Relaxed structures from a DFT study of Ta(CH2)(CH3)2Cl2 adsorbed on Si-terminated TaSi2(10-12)

They can include metastable forms and reference structures, such as a clean host or a free molecule. Learned potentials proposed many of the starting structures, and made any amorphous part.

A slab (C3Cl2H8Si60Ta28), relaxed in rev-vdW-DF2 with the first 45 atoms held:
101
Lattice="14.3049 0 0 -4.6427 10.6756 0 0 0 25" pbc="T T F"
Si 10.787 1.638 6
Si 6.519 2.264 6.038
Si -0.298 5.197 6
Si 9.74 5.822 6.038
Si 2.923 8.755 6
Si -1.344 9.381 6.038
Si 13.721 0.529 6.488
Si 2.636 4.087 6.488
Si 5.857 7.646 6.488
Ta 8.317 0.564 6.88
Si 4.068 1.101 6.86
Ta 11.538 4.123 6.88
Si 7.289 4.66 6.86
Ta 0.454 7.681 6.88
Si 10.509 8.218 6.86
Ta 0.257 3.004 7.31
Ta 3.478 6.563 7.31
Ta 6.698 10.121 7.31
Ta 1.67 0.107 7.74
Ta 4.891 3.665 7.74
Ta 8.112 7.224 7.74
Si 9.069 3.049 7.759
Si -2.015 6.607 7.759
Si 1.205 10.166 7.759
Si 12.182 1.921 8.132
Si 1.098 5.48 8.132
Si 4.319 9.038 8.132
Si 6.761 2.045 8.581
Si 2.493 2.671 8.62
Si 9.981 5.604 8.581
Si 5.714 6.229 8.62
Si -1.103 9.162 8.581
Si 8.935 9.788 8.62
Si 9.695 0.936 9.069
Si -1.389 4.494 9.069
Si 1.831 8.053 9.069
Si 0.042 1.508 9.442
Si 3.263 5.067 9.442
Si 6.483 8.625 9.442
Ta 4.291 0.971 9.461
Ta 7.512 4.53 9.461
Ta 10.733 8.088 9.461
Ta 10.536 3.411 9.891
Ta -0.548 6.97 9.891
Ta 2.672 10.528 9.891
Ta 11.953 0.509 10.302
Si 5.054 3.438 10.314
Ta 0.866 4.064 10.283
Ta 4.079 7.633 10.298
Si -2.803 10.562 10.33
Si 8.303 7.005 10.355
Si 8.187 2.325 10.701
Si 11.408 5.888 10.694
Si 0.319 9.43 10.7
Si 2.669 2.454 11.248
Si 12.763 3.083 11.164
Si 5.926 6.022 11.245
Si 1.685 6.64 11.165
Si 9.116 9.498 11.236
Si 4.909 10.192 11.173
Si 5.691 1.346 11.689
Si 8.868 4.941 11.727
Si -2.178 8.496 11.684
Ta 0.256 1.443 11.972
Ta 3.506 4.988 12.001
Ta 6.713 8.517 12.029
Si 10.386 1.892 12.196
Si -0.659 5.467 12.157
Si 2.513 9.049 12.193
Ta 3.341 0.26 12.428
Ta 6.569 3.799 12.374
Ta 9.827 7.317 12.557
Ta 7.925 0.905 12.849
Ta 11.122 4.409 12.765
Si 12.198 0.23 12.95
Si 1.103 3.8 12.942
Si 4.309 7.405 12.936
Ta 0.053 8.06 12.896
Si 4.255 2.771 13.099
Si -3.779 9.982 13.156
Si 7.326 6.24 13.254
Si 12.681 2.553 13.576
Si 8.884 3.3 13.612
Si 1.714 6.159 13.557
Si 4.926 9.762 13.581
Si -2.132 6.534 13.728
Si 1.062 10.389 13.742
Ta -2.23 8.864 14.788
Cl 2.787 0.674 14.911
C 0.237 9.075 14.93
Cl 9.702 7.852 15.135
H -0.946 5.722 15.621
C -1.828 6.385 15.648
H 0.867 8.474 15.604
H -0.33 9.762 15.596
H 11.623 5.904 16.143
H -1.508 7.238 16.282
C -2.459 9.244 16.966
H -3.246 10.013 17.052
H -2.815 8.36 17.517
H -1.566 9.632 17.482

A slab (C3Cl2H8Si60Ta28), relaxed in rev-vdW-DF2 with the first 45 atoms held:
101
Lattice="14.3049 0 0 -4.6427 10.6756 0 0 0 25" pbc="T T F"
Si 10.787 1.638 6
Si 6.519 2.264 6.038
Si -0.298 5.197 6
Si 9.74 5.822 6.038
Si 2.923 8.755 6
Si -1.344 9.381 6.038
Si 13.721 0.529 6.488
Si 2.636 4.087 6.488
Si 5.857 7.646 6.488
Ta 8.317 0.564 6.88
Si 4.068 1.101 6.86
Ta 11.538 4.123 6.88
Si 7.289 4.66 6.86
Ta 0.454 7.681 6.88
Si 10.509 8.218 6.86
Ta 0.257 3.004 7.31
Ta 3.478 6.563 7.31
Ta 6.698 10.121 7.31
Ta 1.67 0.107 7.74
Ta 4.891 3.665 7.74
Ta 8.112 7.224 7.74
Si 9.069 3.049 7.759
Si -2.015 6.607 7.759
Si 1.205 10.166 7.759
Si 12.182 1.921 8.132
Si 1.098 5.48 8.132
Si 4.319 9.038 8.132
Si 6.761 2.045 8.581
Si 2.493 2.671 8.62
Si 9.981 5.604 8.581
Si 5.714 6.229 8.62
Si -1.103 9.162 8.581
Si 8.935 9.788 8.62
Si 9.695 0.936 9.069
Si -1.389 4.494 9.069
Si 1.831 8.053 9.069
Si 0.042 1.508 9.442
Si 3.263 5.067 9.442
Si 6.483 8.625 9.442
Ta 4.291 0.971 9.461
Ta 7.512 4.53 9.461
Ta 10.733 8.088 9.461
Ta 10.536 3.411 9.891
Ta -0.548 6.97 9.891
Ta 2.672 10.528 9.891
Ta 11.947 0.519 10.314
Si 5.041 3.44 10.303
Ta 0.863 4.079 10.309
Si 8.275 7.014 10.291
Ta 4.085 7.655 10.32
Si -2.82 10.561 10.302
Si 8.17 2.307 10.728
Si 11.393 5.897 10.7
Si 0.315 9.441 10.695
Si 12.783 3.059 11.122
Si 5.913 6.029 11.24
Si 1.699 6.642 11.169
Si 9.139 9.582 11.25
Si 4.916 10.211 11.159
Si 2.692 2.461 11.257
Si 5.69 1.368 11.718
Si 8.903 4.954 11.665
Si -2.223 8.48 11.717
Ta 0.267 1.398 12.032
Ta 3.509 4.965 12.037
Ta 6.745 8.526 11.996
Si 10.365 1.912 12.093
Si -0.694 5.487 12.183
Si 2.567 9.013 12.229
Ta 3.334 0.233 12.359
Ta 6.511 3.824 12.387
Ta 9.754 7.364 12.373
Ta 11.164 4.432 12.836
Ta 0.033 8.012 12.839
Si 1.133 3.872 12.949
Si 12.153 0.36 12.968
Ta 8.027 0.929 12.974
Si 4.368 7.404 12.953
Si 4.154 2.667 13.226
Si 7.348 6.258 13.219
Si -3.736 9.794 13.23
Si 0.959 10.374 13.527
Si -1.236 2.88 13.63
Si 8.73 3.448 13.585
Si 1.704 6.246 13.586
Si -2.236 6.862 13.616
Si 5.146 9.758 13.629
H 7.218 1.063 14.838
Ta 10.37 1.627 14.887
C 9.967 3.784 14.941
H 10.9 4.47 14.855
C 8.206 1.231 15.419
Cl 12.863 2.16 15.729
Cl 5.839 9.653 15.729
H 9.513 4.201 15.853
H 7.915 2.122 15.997
H 8.207 0.357 16.084
C 10.354 1.731 17.148
H 10.607 2.756 17.463
H 11.129 1.067 17.562
H 9.399 1.456 17.617

A slab (C3Cl2H8Si60Ta28), relaxed in rev-vdW-DF2 with the first 45 atoms held:
101
Lattice="14.3049 0 0 -4.6427 10.6756 0 0 0 25" pbc="T T F"
Si 10.787 1.638 6
Si 6.519 2.264 6.038
Si -0.298 5.197 6
Si 9.74 5.822 6.038
Si 2.923 8.755 6
Si -1.344 9.381 6.038
Si 13.721 0.529 6.488
Si 2.636 4.087 6.488
Si 5.857 7.646 6.488
Ta 8.317 0.564 6.88
Si 4.068 1.101 6.86
Ta 11.538 4.123 6.88
Si 7.289 4.66 6.86
Ta 0.454 7.681 6.88
Si 10.509 8.218 6.86
Ta 0.257 3.004 7.31
Ta 3.478 6.563 7.31
Ta 6.698 10.121 7.31
Ta 1.67 0.107 7.74
Ta 4.891 3.665 7.74
Ta 8.112 7.224 7.74
Si 9.069 3.049 7.759
Si -2.015 6.607 7.759
Si 1.205 10.166 7.759
Si 12.182 1.921 8.132
Si 1.098 5.48 8.132
Si 4.319 9.038 8.132
Si 6.761 2.045 8.581
Si 2.493 2.671 8.62
Si 9.981 5.604 8.581
Si 5.714 6.229 8.62
Si -1.103 9.162 8.581
Si 8.935 9.788 8.62
Si 9.695 0.936 9.069
Si -1.389 4.494 9.069
Si 1.831 8.053 9.069
Si 0.042 1.508 9.442
Si 3.263 5.067 9.442
Si 6.483 8.625 9.442
Ta 4.291 0.971 9.461
Ta 7.512 4.53 9.461
Ta 10.733 8.088 9.461
Ta 10.536 3.411 9.891
Ta -0.548 6.97 9.891
Ta 2.672 10.528 9.891
Ta 11.947 0.516 10.287
Si 5.043 3.452 10.313
Ta 0.87 4.069 10.295
Si 8.259 7.001 10.298
Ta 4.076 7.634 10.303
Si -2.788 10.572 10.357
Si 8.181 2.323 10.679
Si 11.417 5.873 10.683
Si 0.316 9.44 10.731
Si 12.771 3.083 11.166
Si 1.673 6.65 11.182
Si 4.915 10.193 11.157
Si 2.68 2.426 11.263
Si 5.92 6.03 11.271
Si 9.118 9.572 11.265
Si 5.687 1.351 11.658
Si 8.882 4.909 11.686
Si -2.15 8.442 11.708
Ta 0.269 1.432 11.989
Ta 3.5 4.987 11.999
Ta 6.732 8.527 12.021
Si 10.389 1.922 12.194
Si -0.692 5.501 12.23
Si 2.542 9.032 12.225
Ta 9.771 7.322 12.324
Ta 6.572 3.797 12.37
Ta 3.301 0.223 12.579
Ta 7.936 0.93 12.832
Ta 11.126 4.442 12.794
Si 12.159 0.29 12.911
Si 4.343 7.402 12.945
Ta 0.063 8.085 12.946
Si 1.089 3.782 12.952
Si 4.261 2.785 13.105
Si 7.438 6.239 13.223
Si -3.783 9.9 13.291
Si 12.756 2.629 13.58
Si 8.883 3.333 13.627
Si 1.669 6.09 13.567
Si 4.934 9.786 13.566
Si 1.094 10.538 13.574
Si -2.321 6.722 13.707
Cl 2.94 0.854 15.105
Ta -1.952 9.035 15.073
H 8.926 9.336 15.067
C 9.904 9.835 15.156
H 0.13 0.18 15.545
Cl 0.333 8.434 15.515
C -2.678 7.092 15.565
H 10.599 6.766 15.767
H -3.91 9.232 15.966
H -1.979 6.619 16.276
C -1.798 9.482 17.261
H -0.944 10.137 17.482
H -2.707 9.994 17.617
H -1.678 8.55 17.834

A slab (C3Cl2H8Si60Ta28), relaxed in rev-vdW-DF2 with the first 45 atoms held:
101
Lattice="14.3049 0 0 -4.6427 10.6756 0 0 0 25" pbc="T T F"
Si 10.787 1.638 6
Si 6.519 2.264 6.038
Si -0.298 5.197 6
Si 9.74 5.822 6.038
Si 2.923 8.755 6
Si -1.344 9.381 6.038
Si 13.721 0.529 6.488
Si 2.636 4.087 6.488
Si 5.857 7.646 6.488
Ta 8.317 0.564 6.88
Si 4.068 1.101 6.86
Ta 11.538 4.123 6.88
Si 7.289 4.66 6.86
Ta 0.454 7.681 6.88
Si 10.509 8.218 6.86
Ta 0.257 3.004 7.31
Ta 3.478 6.563 7.31
Ta 6.698 10.121 7.31
Ta 1.67 0.107 7.74
Ta 4.891 3.665 7.74
Ta 8.112 7.224 7.74
Si 9.069 3.049 7.759
Si -2.015 6.607 7.759
Si 1.205 10.166 7.759
Si 12.182 1.921 8.132
Si 1.098 5.48 8.132
Si 4.319 9.038 8.132
Si 6.761 2.045 8.581
Si 2.493 2.671 8.62
Si 9.981 5.604 8.581
Si 5.714 6.229 8.62
Si -1.103 9.162 8.581
Si 8.935 9.788 8.62
Si 9.695 0.936 9.069
Si -1.389 4.494 9.069
Si 1.831 8.053 9.069
Si 0.042 1.508 9.442
Si 3.263 5.067 9.442
Si 6.483 8.625 9.442
Ta 4.291 0.971 9.461
Ta 7.512 4.53 9.461
Ta 10.733 8.088 9.461
Ta 10.536 3.411 9.891
Ta -0.548 6.97 9.891
Ta 2.672 10.528 9.891
Ta 11.946 0.518 10.307
Si 5.051 3.455 10.29
Ta 0.863 4.094 10.32
Si 8.26 7.002 10.302
Ta 4.082 7.633 10.309
Si -2.824 10.557 10.305
Si 8.173 2.339 10.703
Si 11.401 5.886 10.7
Si 0.31 9.436 10.71
Si 4.916 10.175 11.117
Si 2.697 2.461 11.231
Si 12.784 3.08 11.169
Si 5.917 6.024 11.243
Si 1.698 6.648 11.183
Si 9.129 9.578 11.257
Si 5.67 1.402 11.686
Si 8.861 4.922 11.713
Si -2.186 8.488 11.714
Ta 0.287 1.399 12.039
Ta 3.525 4.962 11.985
Ta 6.7 8.518 12.037
Si 2.511 9.001 12.095
Si 10.391 1.929 12.18
Si -0.644 5.438 12.255
Ta 3.306 0.259 12.379
Ta 6.529 3.808 12.374
Ta 9.764 7.352 12.36
Ta 7.943 0.882 12.82
Ta 11.117 4.448 12.839
Si 12.215 0.306 12.949
Si 1.178 3.808 12.945
Ta 0.115 8.043 12.941
Si 4.295 7.446 12.966
Si 4.113 2.696 13.222
Si 7.342 6.237 13.228
Si -3.718 9.777 13.23
Si -2.27 6.815 13.511
Si 12.776 2.671 13.584
Si 8.847 3.317 13.612
Si 5.168 9.994 13.608
Si 0.913 10.498 13.568
Si 1.88 6.119 13.684
H 7.509 1.231 14.858
Ta 2.482 8.602 14.915
C 6.584 0.575 15.042
C 2.548 6.444 15.392
H 5.871 1.279 15.505
H 3.545 5.994 15.509
Cl 0.079 8.121 15.452
Cl 4.861 9.26 15.736
H 2.273 10.609 15.893
H 1.894 6.196 16.239
C 2.442 8.729 17.195
H 3.202 8.035 17.582
H 1.473 8.437 17.622
H 2.697 9.723 17.602

A slab (C3Cl2H8Si60Ta28), relaxed in rev-vdW-DF2 with the first 45 atoms held:
101
Lattice="14.3049 0 0 -4.6427 10.6756 0 0 0 25" pbc="T T F"
Si 10.787 1.638 6
Si 6.519 2.264 6.038
Si -0.298 5.197 6
Si 9.74 5.822 6.038
Si 2.923 8.755 6
Si -1.344 9.381 6.038
Si 13.721 0.529 6.488
Si 2.636 4.087 6.488
Si 5.857 7.646 6.488
Ta 8.317 0.564 6.88
Si 4.068 1.101 6.86
Ta 11.538 4.123 6.88
Si 7.289 4.66 6.86
Ta 0.454 7.681 6.88
Si 10.509 8.218 6.86
Ta 0.257 3.004 7.31
Ta 3.478 6.563 7.31
Ta 6.698 10.121 7.31
Ta 1.67 0.107 7.74
Ta 4.891 3.665 7.74
Ta 8.112 7.224 7.74
Si 9.069 3.049 7.759
Si -2.015 6.607 7.759
Si 1.205 10.166 7.759
Si 12.182 1.921 8.132
Si 1.098 5.48 8.132
Si 4.319 9.038 8.132
Si 6.761 2.045 8.581
Si 2.493 2.671 8.62
Si 9.981 5.604 8.581
Si 5.714 6.229 8.62
Si -1.103 9.162 8.581
Si 8.935 9.788 8.62
Si 9.695 0.936 9.069
Si -1.389 4.494 9.069
Si 1.831 8.053 9.069
Si 0.042 1.508 9.442
Si 3.263 5.067 9.442
Si 6.483 8.625 9.442
Ta 4.291 0.971 9.461
Ta 7.512 4.53 9.461
Ta 10.733 8.088 9.461
Ta 10.536 3.411 9.891
Ta -0.548 6.97 9.891
Ta 2.672 10.528 9.891
Ta 11.947 0.518 10.298
Si 5.054 3.441 10.32
Ta 0.869 4.072 10.293
Si 8.272 6.999 10.314
Ta 4.08 7.632 10.304
Si -2.799 10.563 10.343
Si 8.19 2.322 10.692
Si 11.416 5.879 10.692
Si 0.312 9.432 10.708
Si 12.77 3.086 11.174
Si 1.667 6.649 11.19
Si 9.114 9.551 11.213
Si 4.919 10.197 11.169
Si 2.663 2.434 11.256
Si 5.927 6.035 11.281
Si -2.134 8.457 11.607
Si 5.678 1.335 11.706
Si 8.888 4.919 11.691
Ta 0.26 1.426 11.994
Ta 3.495 5.001 12.003
Ta 6.739 8.526 12.02
Si 10.404 1.919 12.212
Si -0.701 5.506 12.212
Si 2.545 9.035 12.162
Ta 6.582 3.8 12.377
Ta 9.807 7.343 12.388
Ta 3.299 0.22 12.505
Ta 7.944 0.928 12.837
Ta 11.132 4.462 12.801
Si 12.191 0.271 12.943
Si 1.08 3.805 12.947
Ta 0.038 8.084 12.943
Si 4.331 7.418 12.95
Si 4.26 2.806 13.074
Si 7.442 6.243 13.24
Si -3.789 9.875 13.221
Si 12.722 2.613 13.591
Si 8.893 3.323 13.625
Si 1.663 6.117 13.597
Si 4.97 9.798 13.58
Si 1.181 10.354 13.704
Si -2.276 6.737 13.788
Ta -1.856 9.027 14.936
Cl 3.029 0.845 14.977
C 0.497 9.111 14.971
Cl 9.989 9.551 15.495
H 1.18 8.537 15.613
C -2.153 6.596 15.736
H -0.001 9.826 15.672
H -1.359 5.845 15.877
H 11.188 6.225 16.113
H -1.853 7.424 16.426
C -1.618 9.358 17.172
H -1.45 10.414 17.431
H -0.788 8.779 17.614
H -2.546 9.047 17.679
